Relaxed structures: ZnBiI

In ZnBiI, every I atom was replaced by Cl or Br. Each began in the structure of ZnBiI, and the atoms and the lattice relaxed within its symmetry.

ZnBiI (Cmcm), relaxed in optPBE-vdW (VASP):
{"group": "Cmcm", "cell": {"a": 4.873, "b": 21.483, "c": 4.386}, "sites": [["Bi", "4c", 0, 0.4519, 0.25], ["I", "4c", 0, 0.185, 0.25], ["Zn", "4c", 0, 0.1087, 0.75]]}

ZnBiI (Cmcm), relaxed in LDA (CP2K):
{"group": "Cmcm", "cell": {"a": 4.703, "b": 20.545, "c": 4.239}, "sites": [["Bi", "4c", 0, 0.451, 0.25], ["I", "4c", 0, 0.1875, 0.25], ["Zn", "4c", 0, 0.1097, 0.75]]}

ZnBiCl (Cmcm), relaxed in rVV10 (our DFT code):
{"group": "Cmcm", "cell": {"a": 4.953, "b": 16.78, "c": 4.243}, "sites": [["Bi", "4c", 0, 0.4368, 0.25], ["Cl", "4c", 0, 0.2076, 0.25], ["Zn", "4c", 0, 0.1356, 0.75]]}

ZnBiCl (Cmcm), relaxed in r2SCAN+D3(BJ)-ATM (our DFT code):
{"group": "Cmcm", "cell": {"a": 4.866, "b": 16.839, "c": 4.125}, "sites": [["Bi", "4c", 0, 0.4378, 0.25], ["Cl", "4c", 0, 0.2037, 0.25], ["Zn", "4c", 0, 0.1324, 0.75]]}

ZnBiCl (Cmcm), relaxed in HSE06+D3(BJ) (our DFT code):
{"group": "Cmcm", "cell": {"a": 4.836, "b": 16.49, "c": 4.1}, "sites": [["Bi", "4c", 0, 0.4374, 0.25], ["Cl", "4c", 0, 0.2064, 0.25], ["Zn", "4c", 0, 0.1337, 0.75]]}

ZnBiCl (Cmcm), relaxed in LDA (CP2K):
{"group": "Cmcm", "cell": {"a": 4.782, "b": 16.387, "c": 4.081}, "sites": [["Bi", "4c", 0, 0.4371, 0.25], ["Cl", "4c", 0, 0.2077, 0.25], ["Zn", "4c", 0, 0.1353, 0.75]]}

ZnBiBr (Cmcm), relaxed in rVV10 (our DFT code):
{"group": "Cmcm", "cell": {"a": 4.944, "b": 18.177, "c": 4.317}, "sites": [["Bi", "4c", 0, 0.4423, 0.25], ["Br", "4c", 0, 0.2007, 0.25], ["Zn", "4c", 0, 0.1248, 0.75]]}

ZnBiBr (Cmcm), relaxed in optPBE-vdW (VASP):
{"group": "Cmcm", "cell": {"a": 4.941, "b": 19.012, "c": 4.282}, "sites": [["Bi", "4c", 0, 0.4449, 0.25], ["Br", "4c", 0, 0.1944, 0.25], ["Zn", "4c", 0, 0.1203, 0.75]]}

ZnBiBr (Cmcm), relaxed in r2SCAN+D3(BJ)-ATM (our DFT code):
{"group": "Cmcm", "cell": {"a": 4.842, "b": 18.583, "c": 4.18}, "sites": [["Bi", "4c", 0, 0.4441, 0.25], ["Br", "4c", 0, 0.1947, 0.25], ["Zn", "4c", 0, 0.1205, 0.75]]}

ZnBiBr (Cmcm), relaxed in HSE06+D3(BJ) (our DFT code):
{"group": "Cmcm", "cell": {"a": 4.824, "b": 17.859, "c": 4.168}, "sites": [["Bi", "4c", 0, 0.4429, 0.25], ["Br", "4c", 0, 0.1995, 0.25], ["Zn", "4c", 0, 0.1231, 0.75]]}

ZnBiBr (Cmcm), relaxed in LDA (CP2K):
{"group": "Cmcm", "cell": {"a": 4.77, "b": 17.953, "c": 4.148}, "sites": [["Bi", "4c", 0, 0.4432, 0.25], ["Br", "4c", 0, 0.199, 0.25], ["Zn", "4c", 0, 0.1232, 0.75]]}

ZnBiBr (Cmcm), held on the lattice of ZnBiI, relaxed in r2SCAN+D3(BJ) (our DFT code):
{"group": "Cmcm", "cell": {"a": 4.782, "b": 20.91, "c": 4.294}, "sites": [["Bi", "4c", 0, 0.4511, 0.25], ["Br", "4c", 0, 0.1745, 0.25], ["Zn", "4c", 0, 0.1098, 0.75]]}

ZnBiBr (Cmcm), held on the lattice of ZnBiI, relaxed in rVV10 (our DFT code):
{"group": "Cmcm", "cell": {"a": 4.866, "b": 20.568, "c": 4.427}, "sites": [["Bi", "4c", 0, 0.4496, 0.25], ["Br", "4c", 0, 0.1822, 0.25], ["Zn", "4c", 0, 0.1159, 0.75]]}

ZnBiBr (Cmcm), held on the lattice of ZnBiI, relaxed in r2SCAN+D3(BJ)-ATM (our DFT code):
{"group": "Cmcm", "cell": {"a": 4.787, "b": 21.034, "c": 4.297}, "sites": [["Bi", "4c", 0, 0.4514, 0.25], ["Br", "4c", 0, 0.1732, 0.25], ["Zn", "4c", 0, 0.1089, 0.75]]}

ZnBiBr (Cmcm), held on the lattice of ZnBiI, relaxed in HSE06+D3(BJ) (our DFT code):
{"group": "Cmcm", "cell": {"a": 4.746, "b": 20.232, "c": 4.264}, "sites": [["Bi", "4c", 0, 0.4501, 0.25], ["Br", "4c", 0, 0.1809, 0.25], ["Zn", "4c", 0, 0.1135, 0.75]]}

ZnBiBr (Cmcm), held on the lattice of ZnBiI, relaxed in LDA (CP2K):
{"group": "Cmcm", "cell": {"a": 4.71, "b": 20.372, "c": 4.264}, "sites": [["Bi", "4c", 0, 0.4507, 0.25], ["Br", "4c", 0, 0.1764, 0.25], ["Zn", "4c", 0, 0.1112, 0.75]]}
